Relaxed structures: Fd-3m ZrMo2(111) on P-3m1 PtSe2(0001)

4 cells of ZrMo2(111) on 9 of PtSe2(0001), with [1-10] along [11-20]; the film is strained by +4.3% and +4.3% in the plane and −4.2% along its normal. The learned potential PET-MAD placed the film on the substrate, for up to three pairs of terminations. DFT then relaxed up to 6 Å on each side of the interface, with the rest of the substrate held and the rest of the film rigid, and the same atoms of each slab alone.

The interface (48 Mo, 27 Pt, 54 Se and 24 Zr atoms), relaxed in r2SCAN+rVV10:
153
Lattice="11.1908 0 0 -5.5954 9.6915 0 0 0 40.32" pbc="T T F"
Se 1.87 1.076 6.983
Se 5.601 1.076 6.983
Se 9.331 1.076 6.983
Se 0.005 4.306 6.983
Se 3.736 4.306 6.983
Se 7.466 4.306 6.983
Se -1.86 7.537 6.983
Se 1.871 7.537 6.983
Se 5.601 7.537 6.983
Pt -1.86 3.229 8.288
Pt 1.87 3.229 8.288
Pt 5.601 3.229 8.288
Pt -3.725 6.46 8.288
Pt 0.005 6.46 8.288
Pt 3.736 6.46 8.288
Pt -5.59 9.691 8.288
Pt -1.86 9.691 8.288
Pt 1.87 9.691 8.288
Se 0.003 2.152 9.574
Se 3.733 2.152 9.574
Se 7.463 2.152 9.574
Se -1.863 5.383 9.574
Se 1.868 5.383 9.574
Se 5.598 5.383 9.574
Se -3.728 8.614 9.574
Se 0.003 8.614 9.574
Se 3.733 8.614 9.574
Se 1.865 1.077 12.274
Se 5.595 1.077 12.274
Se 9.326 1.077 12.274
Se 0 4.307 12.274
Se 3.73 4.307 12.274
Se 7.461 4.307 12.274
Se -1.865 7.538 12.274
Se 1.865 7.538 12.274
Se 5.595 7.538 12.274
Pt 0 0 13.577
Pt 3.73 0 13.577
Pt 7.461 0 13.577
Pt -1.865 3.231 13.577
Pt 1.865 3.231 13.577
Pt 5.595 3.231 13.577
Pt -3.73 6.461 13.577
Pt 0 6.461 13.577
Pt 3.73 6.461 13.577
Se 0 2.154 14.88
Se 3.73 2.154 14.88
Se 7.461 2.154 14.88
Se -1.865 5.384 14.88
Se 1.865 5.384 14.88
Se 5.595 5.384 14.88
Se -3.73 8.615 14.88
Se 0 8.615 14.88
Se 3.73 8.615 14.88
Se 5.926 7.801 17.179
Se 5.538 1.103 17.3
Se 9.133 1.742 17.567
Se 2.192 0.925 17.691
Se 3.152 4.047 17.668
Se -1.798 7.687 17.713
Se 1.198 7.296 17.897
Pt 1.98 9.647 17.93
Se 7.915 3.76 18.098
Pt 5.546 3.357 18.227
Pt 3.37 6.351 18.489
Pt 1.27 2.885 18.675
Pt -3.768 6.857 18.745
Pt -5.36 9.674 18.69
Se -0.32 4.682 19.097
Pt -1.648 9.687 19.114
Se 3.677 8.65 19.25
Se 5.476 5.469 19.364
Pt 8.958 3.563 20.439
Pt 0.903 6.539 20.414
Se 3.683 1.859 20.768
Se -0.189 8.634 20.828
Se 7.398 1.802 21.029
Se 0.188 1.193 21.104
Se -2.859 6.173 21.14
Se 2.862 5.21 21.362
Zr 5.424 3.763 21.506
Se 5.368 7.574 21.476
Zr 0.251 3.981 21.605
Zr 2.408 8.923 21.636
Zr -3.003 9.037 21.556
Mo 9.528 1.856 22.971
Mo 8.279 4.119 23.032
Mo 4.029 1.65 23.249
Mo 6.844 6.506 23.232
Mo -1.435 6.592 23.205
Mo 1.132 6.581 23.175
Mo 3.984 6.545 23.291
Mo -0.254 8.948 23.319
Mo 5.317 9.198 23.294
Mo 1.328 1.754 23.358
Mo 6.753 1.705 23.456
Mo 2.658 3.939 23.463
Zr -0.221 4.136 24.747
Zr 5.456 4.161 24.791
Zr -3.025 8.954 24.79
Zr 2.638 8.993 24.791
Mo -0.211 0.979 25.31
Mo -2.952 5.744 25.259
Mo 2.604 5.738 25.324
Mo 5.381 0.879 25.413
Zr 8.231 2.553 25.791
Zr -0.199 7.34 25.843
Zr 5.415 7.39 25.818
Zr 2.608 2.495 25.932
Mo 1.216 0.102 27.422
Mo 4.011 0.101 27.421
Mo 6.811 0.102 27.422
Mo 9.607 0.101 27.421
Mo -0.189 2.521 27.42
Mo 5.406 2.521 27.42
Mo -1.582 4.948 27.422
Mo 1.214 4.947 27.421
Mo 4.013 4.948 27.422
Mo 6.809 4.947 27.421
Mo -2.987 7.366 27.42
Mo 2.609 7.366 27.42
Zr 2.612 2.525 28.99
Zr 8.207 2.525 28.99
Zr -0.186 7.37 28.99
Zr 5.409 7.37 28.99
Mo -0.184 4.142 29.52
Mo 5.411 4.142 29.52
Mo -2.982 8.987 29.52
Mo 2.613 8.987 29.52
Zr -0.187 0.911 30.034
Zr 5.409 0.911 30.034
Zr -2.985 5.756 30.034
Zr 2.611 5.756 30.034
Mo 2.613 0.899 31.623
Mo 8.209 0.899 31.623
Mo -1.577 3.337 31.624
Mo 1.209 3.338 31.621
Mo 4.018 3.337 31.624
Mo 6.804 3.338 31.621
Mo -0.185 5.745 31.623
Mo 5.411 5.745 31.623
Mo -4.375 8.183 31.624
Mo -1.589 8.184 31.621
Mo 1.22 8.183 31.624
Mo 4.007 8.184 31.621
Zr -0.183 0.917 33.012
Zr 5.412 0.917 33.012
Zr -2.981 5.763 33.012
Zr 2.615 5.763 33.012
Mo 2.606 2.53 33.435
Mo 8.201 2.53 33.435
Mo -0.192 7.375 33.435
Mo 5.404 7.375 33.435

The strained slab of Fd-3m ZrMo2(111) alone (48 Mo and 24 Zr atoms), relaxed in r2SCAN+rVV10:
72
Lattice="11.1908 0 0 -5.5954 9.6915 0 0 0 25.6" pbc="T T F"
Zr 5.397 4.229 7.034
Zr -0.243 4.276 7.037
Zr -3.04 9.121 7.037
Zr 2.602 9.075 7.034
Mo 1.266 1.833 8.392
Mo 3.954 1.841 8.374
Mo 6.863 1.832 8.387
Mo 9.567 1.831 8.366
Mo 2.622 4.191 8.384
Mo 8.211 4.165 8.403
Mo -1.53 6.68 8.393
Mo 1.157 6.686 8.374
Mo 4.064 6.677 8.387
Mo 6.77 6.679 8.366
Mo -0.175 9.038 8.384
Mo 5.413 9.01 8.402
Zr -0.161 4.215 9.964
Zr 5.426 4.229 9.966
Zr -2.959 9.062 9.964
Zr 2.627 9.074 9.966
Mo -0.162 0.986 10.407
Mo 5.429 0.992 10.406
Mo -2.96 5.832 10.407
Mo 2.631 5.838 10.406
Zr 2.64 2.602 10.963
Zr 8.235 2.601 10.965
Zr -0.157 7.448 10.963
Zr 5.438 7.447 10.965
Mo 1.234 0.187 12.538
Mo 4.029 0.186 12.537
Mo 6.829 0.187 12.538
Mo 9.625 0.186 12.537
Mo -0.171 2.606 12.537
Mo 5.425 2.606 12.537
Mo -1.564 5.033 12.538
Mo 1.232 5.032 12.537
Mo 4.031 5.033 12.538
Mo 6.827 5.032 12.537
Mo -2.969 7.451 12.537
Mo 2.627 7.451 12.537
Zr 2.63 2.609 14.106
Zr 8.225 2.609 14.106
Zr -0.168 7.455 14.106
Zr 5.428 7.455 14.106
Mo -0.166 4.227 14.637
Mo 5.429 4.227 14.637
Mo -2.964 9.072 14.637
Mo 2.631 9.072 14.637
Zr -0.169 0.996 15.151
Zr 5.427 0.996 15.151
Zr -2.966 5.841 15.151
Zr 2.629 5.841 15.151
Mo 2.631 0.984 16.739
Mo 8.227 0.984 16.739
Mo -1.559 3.422 16.74
Mo 1.227 3.423 16.738
Mo 4.036 3.422 16.74
Mo 6.823 3.423 16.738
Mo -0.167 5.83 16.739
Mo 5.429 5.83 16.739
Mo -4.357 8.268 16.74
Mo -1.571 8.269 16.738
Mo 1.239 8.268 16.74
Mo 4.025 8.269 16.738
Zr -0.165 1.002 18.129
Zr 5.43 1.002 18.129
Zr -2.963 5.848 18.129
Zr 2.633 5.848 18.129
Mo 2.624 2.615 18.552
Mo 8.22 2.615 18.552
Mo -0.174 7.46 18.552
Mo 5.422 7.46 18.552

The interface (48 Mo, 27 Pt, 54 Se and 24 Zr atoms), relaxed in r2SCAN+rVV10:
153
Lattice="11.1908 0 0 -5.5954 9.6915 0 0 0 40.32" pbc="T T F"
Se 1.87 1.076 7.33
Se 5.601 1.076 7.33
Se 9.331 1.076 7.33
Se 0.005 4.306 7.33
Se 3.736 4.306 7.33
Se 7.466 4.306 7.33
Se -1.86 7.537 7.33
Se 1.871 7.537 7.33
Se 5.601 7.537 7.33
Pt -1.86 3.229 8.635
Pt 1.87 3.229 8.635
Pt 5.601 3.229 8.635
Pt -3.725 6.46 8.635
Pt 0.005 6.46 8.635
Pt 3.736 6.46 8.635
Pt -5.59 9.691 8.635
Pt -1.86 9.691 8.635
Pt 1.87 9.691 8.635
Se 0.003 2.152 9.921
Se 3.733 2.152 9.921
Se 7.463 2.152 9.921
Se -1.863 5.383 9.921
Se 1.868 5.383 9.921
Se 5.598 5.383 9.921
Se -3.728 8.614 9.921
Se 0.003 8.614 9.921
Se 3.733 8.614 9.921
Se 1.865 1.077 12.621
Se 5.595 1.077 12.621
Se 9.326 1.077 12.621
Se 0 4.307 12.621
Se 3.73 4.307 12.621
Se 7.461 4.307 12.621
Se -1.865 7.538 12.621
Se 1.865 7.538 12.621
Se 5.595 7.538 12.621
Pt 0 0 13.924
Pt 3.73 0 13.924
Pt 7.461 0 13.924
Pt -1.865 3.231 13.924
Pt 1.865 3.231 13.924
Pt 5.595 3.231 13.924
Pt -3.73 6.461 13.924
Pt 0 6.461 13.924
Pt 3.73 6.461 13.924
Se 0 2.154 15.227
Se 3.73 2.154 15.227
Se 7.461 2.154 15.227
Se -1.865 5.384 15.227
Se 1.865 5.384 15.227
Se 5.595 5.384 15.227
Se -3.73 8.615 15.227
Se 0 8.615 15.227
Se 3.73 8.615 15.227
Se 5.623 1.108 17.523
Se 3.725 4.273 17.57
Se 7.609 4.218 17.655
Se -1.919 7.554 17.692
Se 2.007 7.621 17.693
Se 0.001 4.249 17.9
Se 1.685 1.056 18.044
Se 5.638 7.875 18.002
Se 9.739 0.959 18.416
Pt 5.621 3.217 18.839
Pt 3.727 0.017 18.893
Pt 7.531 0.051 18.922
Pt 0.042 6.497 18.919
Pt 3.833 6.511 18.853
Pt 7.438 6.49 18.878
Pt 1.896 3.251 19.126
Pt -1.832 3.278 19.276
Pt 0.259 0.017 20.02
Se -0.005 8.663 20.122
Se 5.613 5.337 20.191
Se 3.849 2.172 20.275
Se 7.363 2.155 20.297
Se 2.049 5.474 20.299
Se -2.06 5.521 20.497
Se -3.373 8.609 21.227
Se -0.082 3.038 21.371
Se 3.052 8.462 21.467
Mo 9.894 0.997 22.269
Mo 1.42 1.157 22.336
Mo 4.423 6.061 22.333
Mo 7.075 6.102 22.279
Mo 2.942 3.612 22.438
Mo 8.475 3.609 22.432
Mo 5.546 8.374 22.393
Mo 1.659 6.367 22.636
Mo 0.147 8.451 22.6
Mo 4.191 1.434 22.666
Mo 7.23 1.375 22.664
Mo -1.178 6.39 22.696
Zr 5.718 3.716 23.917
Zr 0.113 3.776 23.985
Zr -2.713 8.531 24.009
Zr 2.933 8.516 24.201
Mo 0.108 0.449 24.433
Mo -2.682 5.297 24.451
Mo 2.944 5.286 24.517
Mo 5.71 0.485 24.595
Zr 2.873 2.091 25.035
Zr 8.568 2.093 25.04
Zr 5.744 6.908 25.016
Zr 0.116 6.921 25.179
Mo 0.123 2.072 26.615
Mo 5.717 2.112 26.635
Mo -1.282 4.502 26.642
Mo 1.518 4.488 26.648
Mo 4.33 4.493 26.62
Mo 7.128 4.508 26.609
Mo -2.696 6.911 26.625
Mo -4.083 9.336 26.621
Mo -1.304 9.361 26.64
Mo 2.946 6.899 26.667
Mo 1.518 9.373 26.68
Mo 4.348 9.352 26.661
Zr 2.921 2.078 28.236
Zr 8.516 2.078 28.236
Zr 0.123 6.923 28.236
Zr 5.718 6.923 28.236
Mo 0.124 3.695 28.73
Mo 5.72 3.695 28.73
Mo -2.673 8.54 28.73
Mo 2.922 8.54 28.73
Zr 0.123 0.464 29.247
Zr 5.719 0.464 29.247
Zr -2.675 5.31 29.247
Zr 2.921 5.31 29.247
Mo 2.922 0.458 30.821
Mo 8.518 0.458 30.821
Mo -1.27 2.889 30.82
Mo 1.521 2.889 30.817
Mo 4.325 2.889 30.82
Mo 7.117 2.889 30.817
Mo 0.125 5.303 30.821
Mo 5.72 5.303 30.821
Mo -4.068 7.734 30.82
Mo -1.277 7.735 30.817
Mo 1.527 7.734 30.82
Mo 4.319 7.735 30.817
Zr 0.126 0.461 32.317
Zr 5.721 0.461 32.317
Zr -2.672 5.307 32.317
Zr 2.924 5.307 32.317
Mo 2.914 2.082 32.713
Mo 8.51 2.082 32.713
Mo 0.117 6.928 32.713
Mo 5.712 6.928 32.713
Zr 0.121 3.697 33.162
Zr 5.716 3.697 33.162
Zr -2.677 8.543 33.162
Zr 2.919 8.543 33.162

The strained slab of Fd-3m ZrMo2(111) alone (48 Mo and 24 Zr atoms), relaxed in r2SCAN+rVV10:
72
Lattice="11.1908 0 0 -5.5954 9.6915 0 0 0 24" pbc="T T F"
Mo 7.318 1.342 6.61
Mo 1.173 6.088 6.618
Mo 4.446 1.214 6.698
Mo 9.602 1.17 6.695
Mo 1.674 1.42 6.688
Mo 2.784 3.399 6.671
Mo -1.103 6.077 6.656
Mo 6.946 6.211 6.679
Mo 5.842 8.256 6.748
Mo 0.188 8.565 6.72
Mo 8.422 3.749 6.762
Mo 4.146 5.949 6.774
Zr 0.042 3.634 8.067
Zr 5.661 3.673 8.1
Zr 2.886 8.443 8.075
Zr -2.639 8.528 8.067
Mo 0.1 0.397 8.57
Mo 5.714 0.434 8.685
Mo 2.848 5.236 8.656
Mo -2.719 5.302 8.658
Zr 2.897 2.014 9.216
Zr 8.481 2.05 9.21
Zr 0.091 6.891 9.218
Zr 5.654 6.864 9.2
Mo 0.081 2.006 10.738
Mo 1.468 4.437 10.747
Mo -4.11 9.291 10.749
Mo 4.284 9.296 10.745
Mo 5.696 2.036 10.771
Mo 4.271 4.435 10.778
Mo -1.304 4.45 10.775
Mo 7.07 4.454 10.77
Mo -2.723 6.882 10.753
Mo 2.871 6.878 10.768
Mo -1.317 9.288 10.78
Mo 1.504 9.301 10.773
Zr 2.882 2.023 12.376
Zr 8.477 2.023 12.376
Zr 0.084 6.869 12.376
Zr 5.68 6.869 12.376
Mo 0.086 3.64 12.87
Mo 5.681 3.64 12.87
Mo -2.712 8.486 12.87
Mo 2.884 8.486 12.87
Zr 0.085 0.409 13.387
Zr 5.68 0.409 13.387
Zr -2.713 5.255 13.387
Zr 2.882 5.255 13.387
Mo 2.884 0.403 14.962
Mo 8.479 0.403 14.962
Mo -1.309 2.834 14.961
Mo 1.483 2.834 14.957
Mo 4.287 2.834 14.961
Mo 7.078 2.834 14.957
Mo 0.086 5.248 14.962
Mo 5.682 5.248 14.962
Mo -4.106 7.68 14.961
Mo -1.315 7.68 14.957
Mo 1.489 7.68 14.961
Mo 4.28 7.68 14.957
Zr 0.088 0.406 16.457
Zr 5.683 0.406 16.457
Zr -2.71 5.252 16.457
Zr 2.885 5.252 16.457
Mo 2.876 2.027 16.854
Mo 8.472 2.027 16.854
Mo 0.078 6.873 16.854
Mo 5.674 6.873 16.854
Zr 0.083 3.643 17.302
Zr 5.678 3.643 17.302
Zr -2.715 8.489 17.302
Zr 2.88 8.489 17.302

The interface (48 Mo, 27 Pt, 54 Se and 24 Zr atoms), relaxed in r2SCAN+rVV10:
153
Lattice="11.1908 0 0 -5.5954 9.6915 0 0 0 40.32" pbc="T T F"
Se 1.87 1.076 7.387
Se 5.601 1.076 7.387
Se 9.331 1.076 7.387
Se 0.005 4.306 7.387
Se 3.736 4.306 7.387
Se 7.466 4.306 7.387
Se -1.86 7.537 7.387
Se 1.871 7.537 7.387
Se 5.601 7.537 7.387
Pt -1.86 3.229 8.692
Pt 1.87 3.229 8.692
Pt 5.601 3.229 8.692
Pt -3.725 6.46 8.692
Pt 0.005 6.46 8.692
Pt 3.736 6.46 8.692
Pt -5.59 9.691 8.692
Pt -1.86 9.691 8.692
Pt 1.87 9.691 8.692
Se 0.003 2.152 9.978
Se 3.733 2.152 9.978
Se 7.463 2.152 9.978
Se -1.863 5.383 9.978
Se 1.868 5.383 9.978
Se 5.598 5.383 9.978
Se -3.728 8.614 9.978
Se 0.003 8.614 9.978
Se 3.733 8.614 9.978
Se 1.865 1.077 12.678
Se 5.595 1.077 12.678
Se 9.326 1.077 12.678
Se 0 4.307 12.678
Se 3.73 4.307 12.678
Se 7.461 4.307 12.678
Se -1.865 7.538 12.678
Se 1.865 7.538 12.678
Se 5.595 7.538 12.678
Pt 0 0 13.981
Pt 3.73 0 13.981
Pt 7.461 0 13.981
Pt -1.865 3.231 13.981
Pt 1.865 3.231 13.981
Pt 5.595 3.231 13.981
Pt -3.73 6.461 13.981
Pt 0 6.461 13.981
Pt 3.73 6.461 13.981
Se 0 2.154 15.283
Se 3.73 2.154 15.283
Se 7.461 2.154 15.283
Se -1.865 5.384 15.283
Se 1.865 5.384 15.283
Se 5.595 5.384 15.283
Se -3.73 8.615 15.283
Se 0 8.615 15.283
Se 3.73 8.615 15.283
Se 9.301 1.017 17.65
Se 1.905 7.577 17.649
Se 0.175 4.205 17.665
Se 7.252 4.304 17.669
Se -1.981 7.72 17.666
Se 5.59 1.08 17.805
Se 1.757 1.035 18.071
Se 3.728 4.419 18.075
Se 5.591 7.537 18.249
Pt 9.322 3.182 18.694
Pt 0.037 6.485 18.693
Pt -3.601 6.381 19.026
Pt 1.878 9.674 19.019
Pt 3.724 0.065 19.102
Pt 5.544 3.192 19.116
Pt 1.805 3.266 19.241
Pt 0.014 0.048 19.465
Pt 3.703 6.419 19.472
Se -1.644 5.255 19.908
Se 7.516 2.204 20.401
Se -0.041 8.53 20.393
Se 3.659 8.654 20.524
Se 3.655 2.185 20.718
Se -0.157 2.218 20.904
Se 1.732 5.463 20.889
Se 6.512 5.206 21.068
Se -3.143 7.886 21.075
Zr 1.394 0.278 22.135
Zr 4.177 5.077 22.137
Zr 7.149 0.155 22.277
Mo 1.667 3.327 22.519
Zr -1.074 4.891 22.489
Mo 7.163 3.399 22.734
Mo -1.245 8.201 22.732
Mo 4.308 8.246 22.895
Zr 4.325 1.785 23.288
Zr 7.095 6.646 23.292
Zr 9.933 1.806 23.367
Zr 1.512 6.603 23.361
Mo 1.549 1.797 24.748
Mo 2.923 4.18 24.747
Mo 5.663 4.173 24.74
Mo -2.671 9.12 24.738
Mo 7.099 1.774 24.799
Mo 8.505 4.198 24.764
Mo -1.272 6.646 24.762
Mo 4.311 6.592 24.772
Mo 0.124 9.076 24.797
Mo 2.914 9.057 24.784
Mo 5.747 9.08 24.767
Mo 0.194 4.167 24.865
Zr 4.311 1.79 26.376
Zr 9.908 1.787 26.394
Zr 1.517 6.638 26.393
Zr 7.102 6.641 26.368
Mo 1.527 0.176 26.871
Mo 7.104 0.179 26.872
Mo -1.292 5.026 26.873
Mo 4.317 5.009 26.872
Zr 1.512 3.407 27.38
Zr 7.107 3.407 27.38
Zr -1.286 8.252 27.38
Zr 4.31 8.252 27.38
Mo 0.114 0.981 28.973
Mo 2.913 0.984 28.97
Mo 5.71 0.981 28.973
Mo 8.508 0.984 28.97
Mo -1.285 3.407 28.969
Mo 4.311 3.407 28.969
Mo -2.683 5.827 28.973
Mo 0.115 5.83 28.97
Mo 2.912 5.827 28.973
Mo 5.71 5.83 28.97
Mo -4.083 8.252 28.969
Mo 1.513 8.252 28.969
Zr 1.51 3.405 30.521
Zr 7.106 3.405 30.521
Zr -1.287 8.251 30.521
Zr 4.308 8.251 30.521
Mo 4.308 1.789 31.071
Mo 9.903 1.789 31.071
Mo 1.51 6.635 31.071
Mo 7.105 6.635 31.071
Zr 1.509 0.175 31.639
Zr 7.104 0.175 31.639
Zr -1.289 5.021 31.639
Zr 4.307 5.021 31.639
Mo 4.306 0.101 33.014
Mo 9.901 0.101 33.014
Mo 0.174 2.631 33.014
Mo 2.851 2.616 33.005
Mo 5.769 2.631 33.014
Mo 8.447 2.616 33.005
Mo 1.508 4.947 33.014
Mo 7.104 4.947 33.014
Mo -2.624 7.477 33.014
Mo 0.054 7.462 33.005
Mo 2.971 7.477 33.014
Mo 5.649 7.462 33.005

The strained slab of Fd-3m ZrMo2(111) alone (48 Mo and 24 Zr atoms), relaxed in r2SCAN+rVV10:
72
Lattice="11.1908 0 0 -5.5954 9.6915 0 0 0 24" pbc="T T F"
Zr 1.458 0.202 6.704
Zr 7.054 0.202 6.704
Zr -1.339 5.047 6.704
Zr 4.256 5.047 6.704
Mo 1.458 3.432 7.171
Mo 7.054 3.432 7.171
Mo -1.339 8.278 7.171
Mo 4.256 8.278 7.171
Zr 4.248 1.823 7.582
Zr 9.844 1.823 7.582
Zr 1.45 6.668 7.582
Zr 7.046 6.668 7.582
Mo 1.451 1.813 9.052
Mo 7.047 1.813 9.052
Mo 0.047 4.248 9.063
Mo 2.857 4.249 9.053
Mo 5.642 4.248 9.063
Mo 8.452 4.249 9.053
Mo -1.347 6.659 9.052
Mo 4.249 6.659 9.052
Mo -2.751 9.094 9.063
Mo 0.059 9.094 9.053
Mo 2.844 9.094 9.063
Mo 5.655 9.094 9.053
Zr 4.252 1.819 10.643
Zr 9.848 1.819 10.643
Zr 1.454 6.665 10.643
Zr 7.05 6.665 10.643
Mo 1.454 0.204 11.13
Mo 7.05 0.204 11.13
Mo -1.344 5.05 11.13
Mo 4.252 5.05 11.13
Zr 1.453 3.435 11.648
Zr 7.048 3.435 11.648
Zr -1.345 8.281 11.648
Zr 4.25 8.281 11.648
Mo 0.055 1.01 13.241
Mo 2.853 1.013 13.238
Mo 5.651 1.01 13.241
Mo 8.449 1.013 13.238
Mo -1.344 3.435 13.237
Mo 4.251 3.435 13.237
Mo -2.743 5.856 13.241
Mo 0.056 5.859 13.238
Mo 2.853 5.856 13.241
Mo 5.651 5.859 13.238
Mo -4.142 8.281 13.237
Mo 1.453 8.281 13.237
Zr 1.451 3.434 14.789
Zr 7.046 3.434 14.789
Zr -1.347 8.28 14.789
Zr 4.249 8.28 14.789
Mo 4.248 1.818 15.339
Mo 9.844 1.818 15.339
Mo 1.45 6.664 15.339
Mo 7.046 6.664 15.339
Zr 1.449 0.203 15.907
Zr 7.045 0.203 15.907
Zr -1.348 5.049 15.907
Zr 4.247 5.049 15.907
Mo 4.247 0.13 17.282
Mo 9.842 0.13 17.282
Mo 2.792 2.645 17.273
Mo 8.388 2.645 17.273
Mo 0.114 2.66 17.282
Mo 5.71 2.66 17.282
Mo 1.449 4.975 17.282
Mo 7.044 4.975 17.282
Mo -2.683 7.505 17.282
Mo -0.005 7.491 17.273
Mo 2.912 7.505 17.282
Mo 5.59 7.491 17.273
